Relaxed surfaces of ZnHg2Cu4 (R-3)

Miller indices refer to the conventional cell with roughly a = 13.2 Å, c = 12.2 Å. A slab's termination, or an adsorbate's site, needn't be the most stable one. Unless it was free, the lattice is the bulk crystal's, which may come from another functional.

A (10-11) slab (48 Cu, 24 Hg and 12 Zn atoms), relaxed in r2SCAN with the first 37 atoms held:
84
Lattice="8.6417 0 0 -1.4015 8.5273 0 0 0 30.2748" pbc="T T F"
Zn 2.154 2.537 11.567
Cu 8.064 2.151 11.838
Hg 4.975 1.747 11.923
Cu 0.819 0.239 12.398
Cu 0.11 4.481 12.431
Cu 4.394 4.471 12.437
Hg 3.639 7.32 12.842
Cu 0.847 6.81 13.049
Hg 6.64 6.397 13.171
Cu 2.95 0.597 13.642
Cu 7.292 0.576 13.631
Cu 2.263 4.825 13.633
Hg 6.633 3.354 14.012
Hg 0.917 2.372 14.242
Cu 3.699 2.901 14.212
Zn 5.138 0.962 14.839
Zn 0.116 5.226 14.839
Zn 4.437 5.226 14.839
Hg -0.685 8.081 15.436
Cu 5.175 7.551 15.466
Hg 2.242 7.098 15.665
Cu 2.984 1.348 16.046
Cu 7.326 1.328 16.036
Cu 6.611 5.627 16.044
Hg 2.234 4.055 16.507
Cu 8.028 3.642 16.629
Hg 5.236 3.132 16.835
Cu 0.122 5.971 17.247
Cu 4.48 5.981 17.241
Cu 0.815 1.686 17.279
Hg 5.301 0.177 17.755
Cu 0.811 8.301 17.839
Zn 6.721 7.915 18.111
Cu 7.343 2.028 18.436
Cu 3.003 2.063 18.431
Cu 2.292 6.346 18.409
Hg 6.683 5.05 18.816
Hg 2.012 1.278 7.262
Hg 5.279 0.379 7.458
Hg 6.677 5.125 7.544
Cu 7.993 0.862 7.612
Cu 0.075 3.187 7.753
Cu 4.556 3.193 7.801
Hg 3.507 5.759 7.775
Cu -0.591 7.468 7.919
Cu 0.787 5.444 8.308
Cu 1.697 7.676 8.744
Cu 2.3 3.51 8.768
Cu 5.787 7.497 8.841
Hg 6.643 2.415 9.291
Cu 3.618 1.5 9.464
Zn 0.649 0.875 9.901
Cu 0.268 3.709 10.126
Cu 3.682 8.021 10.143
Cu 4.337 3.736 10.161
Hg -0.611 6.487 10.445
Zn 5.117 6.046 10.651
Hg 2.25 5.494 10.838
Cu 1.465 8.424 11.154
Cu 5.858 8.408 11.205
Cu 6.6 4.173 11.301
Zn 3.776 4.431 19.169
Hg 0.968 4.156 19.405
Cu 0.085 6.808 19.633
Cu 4.447 6.781 19.644
Cu 5.172 2.444 19.709
Zn 0.84 1.037 19.834
Cu 6.71 0.539 20.16
Hg 2.264 8.452 20.343
Cu 7.484 2.876 20.594
Cu 2.838 2.661 20.679
Cu 6.605 7.102 20.803
Cu -0.667 5.148 21.437
Hg 5.02 5.142 21.925
Cu 0.071 7.431 22.024
Cu 4.453 7.732 22.001
Cu 0.773 3.143 22.051
Cu 2.129 1.18 22.419
Hg 8.151 0.673 22.625
Zn 6.955 3.413 22.883
Zn 3.293 3.326 22.955
Hg 1.626 5.442 22.975
Zn 2.242 7.949 23.141
Hg 5.254 1.486 23.361

A (10-11) slab (48 Cu, 24 Hg and 12 Zn atoms), relaxed in r2SCAN with the first 41 atoms held:
84
Lattice="8.6417 0 0 -1.4015 8.5273 0 0 0 30.8721" pbc="T T F"
Hg 3.593 7.053 11.459
Cu 0.033 1.513 11.844
Cu 4.335 1.547 11.838
Cu -0.658 5.757 11.866
Zn 3.555 4.187 12.164
Cu 0.823 3.802 12.435
Hg 6.377 3.398 12.52
Cu 2.221 1.889 12.995
Cu 1.512 6.132 13.028
Cu 5.796 6.122 13.034
Hg 6.442 0.443 13.44
Cu 2.248 8.46 13.646
Hg -0.6 8.048 13.768
Cu 0.051 2.227 14.229
Cu 4.352 2.247 14.239
Cu 3.665 6.476 14.23
Hg -0.607 5.005 14.61
Hg 2.319 4.022 14.839
Cu 5.101 4.552 14.809
Zn 6.539 2.613 15.436
Zn 1.518 6.877 15.436
Zn 5.839 6.877 15.436
Hg 2.118 1.204 16.033
Cu 7.978 0.674 16.063
Hg 5.045 0.221 16.262
Cu 0.086 2.979 16.633
Cu 4.386 2.999 16.643
Cu -0.629 7.278 16.642
Hg 3.635 5.705 17.104
Cu 0.788 5.293 17.226
Hg 6.637 4.783 17.433
Cu 1.524 7.621 17.844
Cu 5.882 7.632 17.838
Cu 2.216 3.337 17.877
Cu 3.614 1.424 18.437
Hg 6.702 1.828 18.352
Zn 0.882 1.039 18.708
Cu 0.103 3.679 19.034
Cu 4.404 3.713 19.029
Cu 3.694 7.997 19.007
Hg -0.557 6.701 19.413
Zn 4.522 0.213 7.353
Zn 6.947 8.454 7.435
Hg 6.559 2.029 7.595
Hg 3.398 2.742 7.651
Cu 0.706 2.258 7.785
Hg -0.374 6.142 7.836
Hg 4.883 6.812 7.906
Cu 2.121 0.256 8.208
Cu 1.541 4.445 8.419
Cu 6.035 4.523 8.409
Cu 2.208 6.846 8.757
Cu 3.699 4.94 9.423
Cu 0.149 0.877 9.614
Cu 4.118 0.612 9.701
Hg -0.573 3.634 9.932
Cu 5.004 2.972 10.023
Zn 2.202 2.554 10.471
Cu 6.46 1.049 10.619
Cu 1.604 5.308 10.693
Cu 5.756 5.29 10.72
Hg 0.647 7.943 10.893
Zn 6.482 7.632 11.095
Zn 5.159 6.068 19.669
Hg 2.271 5.638 19.822
Cu 6.576 4.061 20.168
Cu 1.462 8.428 20.196
Cu 5.916 8.378 20.161
Zn 2.299 2.753 20.406
Hg 5.018 1.474 20.815
Cu 8.108 2.089 20.783
Cu 0 4.456 21.439
Cu 4.492 4.517 21.443
Cu 0.788 0.097 21.451
Cu 0.902 6.704 21.947
Cu 2.244 4.658 22.349
Hg 6.836 6.332 22.437
Cu 7.24 0.429 22.534
Cu 2.954 0.432 22.595
Hg 3.716 6.865 22.788
Cu 3.65 2.739 22.857
Hg 6.533 3.247 22.922
Hg 0.995 2.312 23.062
Zn 5.113 0.931 23.643

A (11-20) slab (48 Cu, 24 Hg and 12 Zn atoms), relaxed in r2SCAN with the first 30 atoms held:
84
Lattice="8.6417 0 0 -2.803 10.8296 0 0 0 27.1601" pbc="T T F"
Cu 2.225 1.144 11.311
Cu 0.773 6.601 11.297
Hg 7.778 0.953 11.677
Hg 0.794 3.588 11.762
Cu -1.358 7.75 11.783
Cu 2.926 7.748 11.795
Cu 6.502 3.454 12.239
Cu 5.095 8.884 12.243
Hg 3.721 3.141 12.667
Cu -1.368 10.063 12.704
Cu 2.933 10.081 12.674
Hg 5.037 5.959 12.805
Cu 3.622 0.362 13.144
Cu 2.189 5.792 13.201
Hg 0.844 8.376 13.503
Cu 1.453 1.53 13.667
Cu 5.753 1.551 13.658
Hg -0.603 5.628 13.726
Zn -0.701 2.707 14.135
Zn -2.102 8.122 14.135
Hg 5.04 10.617 14.543
Cu 1.487 3.864 14.612
Cu 5.787 3.885 14.603
Hg 3.593 7.869 14.767
Cu 3.618 5.052 15.126
Cu 2.248 10.453 15.069
Hg -0.6 10.285 15.465
Hg 3.52 2.274 15.603
Cu 1.504 6.164 15.596
Cu 5.806 6.181 15.566
Hg 6.432 5.064 7.244
Hg 2.27 7.945 7.214
Hg 0.763 0.169 7.274
Cu -0.027 6.693 7.343
Cu 4.604 6.919 7.256
Zn -2.005 8.173 7.342
Zn -0.723 2.859 7.656
Cu 0.104 9.238 8.014
Cu 4.483 9.281 7.987
Hg 1.329 4.599 8.17
Hg 5.038 2.345 8.324
Cu 3.942 4.917 8.458
Cu 2.271 10.431 8.504
Cu 7.227 0.776 8.891
Cu 2.935 0.707 8.971
Cu 0.772 1.947 9.428
Cu -0.711 7.427 9.495
Cu 2.928 3.072 9.861
Hg 4.979 7.206 9.904
Cu 7.22 3.015 10.009
Hg -1.824 9.85 10.091
Zn 1.317 8.8 10.193
Cu 3.716 9.679 10.332
Cu 5.081 4.274 10.476
Zn -1.351 5.389 10.742
Zn 2.846 5.433 10.713
Zn 4.695 0.673 10.862
Cu -0.66 7.407 15.948
Cu 0.779 1.912 16.12
Cu 1.472 8.523 16.411
Cu 5.839 8.531 16.43
Hg 6.531 1.754 16.521
Hg -0.748 4.592 16.581
Cu 5.068 4.161 16.918
Cu 3.695 9.604 16.956
Zn 2.166 4.327 17.146
Zn 4.341 0.049 17.295
Zn 4.052 6.551 17.366
Zn 5.821 10.738 17.685
Cu 0.542 6.787 17.93
Cu 2.184 1.034 18.053
Cu 0.031 2.256 18.466
Cu 4.43 2.284 18.469
Cu 5.084 8.443 18.691
Cu 6.611 3.552 18.806
Hg -0.821 9.12 18.874
Cu 0.214 4.644 19.085
Cu 4.463 4.707 19.15
Cu 2.377 5.877 19.154
Hg 6.668 6.295 19.189
Hg 2.359 8.546 19.207
Cu 3.907 0.108 19.608
Hg 6.513 0.951 19.695
Hg 2.286 3.14 19.773

A (01-12) slab (48 Cu, 24 Hg and 12 Zn atoms), relaxed in r2SCAN with the first 32 atoms held:
84
Lattice="8.6417 0 0 0 13.1751 0 0 0 24.693" pbc="T T F"
Cu 2.216 8.891 10.295
Hg 5.04 2.885 10.445
Zn 1.518 0 10.658
Zn 5.839 0 10.658
Hg 6.637 10.29 10.87
Cu 0.819 4.285 11.02
Cu 0.788 10.815 11.035
Hg 3.635 11.211 11.202
Cu 0.103 8.42 11.406
Cu 4.404 8.45 11.424
Hg 4.975 5.752 11.611
Cu 8.064 6.117 11.802
Zn 2.154 6.588 11.837
Cu 8.013 12.719 11.844
Cu 2.95 3.771 12.208
Cu 7.292 3.762 12.187
Hg 3.643 0.921 12.485
Cu 6.577 1.398 12.618
Cu 6.582 7.99 12.603
Hg 0.717 1.826 12.932
Cu 1.524 12.221 12.991
Cu 5.882 12.233 12.993
Hg 2.191 9.249 13.112
Zn 5.138 3.294 13.365
Zn 5.138 9.881 13.365
Hg 8.085 10.514 13.618
Cu 0.11 7.541 13.739
Cu 4.394 7.53 13.738
Hg 0.917 4.762 13.798
Cu 3.699 5.19 14.112
Cu 3.694 11.773 14.127
Hg 6.633 5.666 14.245
Hg 5.238 7.416 7.1
Hg 0.694 3.828 7.337
Cu 8.004 1.562 7.425
Hg 2.119 8.316 7.585
Hg 3.525 2.808 7.728
Zn 6.382 3.315 7.71
Cu 2.663 5.632 7.736
Cu 7.312 5.618 7.748
Cu 8.156 7.87 7.656
Zn 6.583 9.822 7.93
Hg 8.019 12.199 8.001
Hg 2.493 11.442 8.199
Cu 1.503 0.924 8.364
Cu 5.852 0.971 8.37
Cu 4.978 5.125 8.557
Cu 5.211 11.744 8.726
Cu 4.348 9.451 9.045
Cu 0.237 9.77 8.962
Zn 0.706 6.172 9.344
Cu 3.695 0.461 9.408
Cu 3.645 7.06 9.517
Hg 6.676 7.445 9.845
Cu 7.123 4.667 9.951
Cu 2.927 4.781 9.979
Hg 8.103 2.002 10.109
Cu 2.266 2.348 10.299
Cu 2.952 2.802 14.469
Cu 7.384 2.865 14.467
Zn 7.807 0.101 14.597
Cu 2.263 7.065 14.943
Cu 2.268 0.428 14.953
Hg 5.118 0.986 15.232
Cu 1.462 11.289 15.173
Cu 5.943 11.312 15.173
Cu 0.799 8.957 15.749
Cu 0.882 2.243 15.795
Zn 4.42 6.548 16.108
Zn 0.196 6.563 16.201
Hg 3.518 9.196 16.282
Cu 8.142 4.169 16.401
Cu 7.996 10.845 16.531
Cu 7.342 1.807 16.645
Hg 2.255 4.538 16.663
Cu 3.139 1.938 16.751
Hg 6.854 8.458 16.831
Zn 0.582 13.093 16.857
Cu 6.577 5.899 16.962
Cu 6.61 12.751 17.002
Hg 5.308 3.608 17.113
Cu 5.502 10.611 17.37
Cu 1.644 10.76 17.42
Hg 3.647 12.51 17.493

A (02-21) slab (48 Cu, 24 Hg and 12 Zn atoms), relaxed in r2SCAN with the first 33 atoms held:
84
Lattice="11.1864 0 0 -3.4278 10.6483 0 0 0 24.1884" pbc="T T F"
Cu 5.059 2.73 10.107
Cu -2.25 8.06 10.092
Hg 2.108 1.757 10.194
Cu 3.368 4.516 10.497
Cu 9.024 0.994 10.803
Hg -1.079 5.367 10.912
Cu 1.713 6.339 10.867
Cu 7.29 6.335 10.865
Hg 4.454 7.165 10.933
Zn 0 8.151 11.22
Hg 4.507 0.286 11.528
Hg 6.732 9.137 11.507
Cu 5.59 4.659 11.636
Cu -1.713 9.963 11.572
Cu 3.896 9.967 11.574
Cu 0.06 1.137 11.943
Hg 1.319 3.896 12.246
Cu 9.556 2.923 12.332
Cu 2.25 8.241 12.348
Cu 3.985 2.98 12.36
Hg 6.718 2.222 12.5
Cu 7.847 4.738 12.693
Hg -2.319 7.41 12.975
Cu 2.311 1.236 13.068
Cu 0.603 6.545 13.064
Cu 6.143 6.524 13.099
Zn 3.528 5.58 13.244
Cu 4.492 8.363 13.424
Hg 9.015 0.442 13.617
Zn -1.083 4.864 13.807
Zn -2.797 10.188 13.807
Zn 2.797 10.188 13.807
Hg 0.006 9.286 13.998
Hg 7.3 0.333 7.176
Cu 7.916 4.034 7.415
Hg -2.414 8.889 7.403
Cu 0.228 9.191 7.379
Cu 6.281 9.861 7.489
Hg 5.621 5.391 7.649
Cu 2.217 0.603 7.683
Hg 3.251 3.199 7.716
Hg 0.169 6.581 7.682
Cu 6.041 2.641 7.912
Cu 4.571 7.84 7.948
Cu 0.575 2.387 8.01
Zn 9.284 1.917 8.172
Zn 4.632 0.694 8.328
Cu -1.046 4.295 8.262
Zn 2.997 6.043 8.54
Zn 8.482 6.168 8.484
Cu 6.753 7.903 8.953
Hg 2.255 8.723 9.096
Cu 1.211 4.472 9.232
Zn 11.063 0.239 9.324
Cu 4.959 9.705 9.441
Cu -0.464 9.83 9.536
Cu 6.712 0.943 9.825
Hg 7.667 3.632 10.038
Cu -0.51 2.789 10.167
Zn 5.554 4.186 14.136
Cu 4.559 1.384 14.188
Cu 2.779 3.227 14.428
Cu 8.42 3.088 14.458
Cu 6.726 8.395 14.623
Hg 0.109 2.234 14.753
Cu 1.199 5.143 14.977
Cu 4.994 6.687 15.248
Cu -0.575 6.884 15.276
Cu 6.462 2.169 15.619
Cu -2.234 8.698 15.708
Cu 3.44 4.998 15.926
Cu 7.129 10.452 15.929
Hg 2.275 7.482 16.041
Cu 1.92 10.532 16.029
Hg 7.771 6.369 16.206
Hg 4.601 9.385 16.19
Zn 8.737 1.413 16.351
Cu 5.783 4.595 16.475
Cu 1.663 3.295 16.604
Cu 0.083 8.906 16.571
Cu 8.035 3.769 16.705
Hg 4.123 2.362 16.762
Hg 1.884 0.417 16.874
Hg -0.673 4.616 16.929
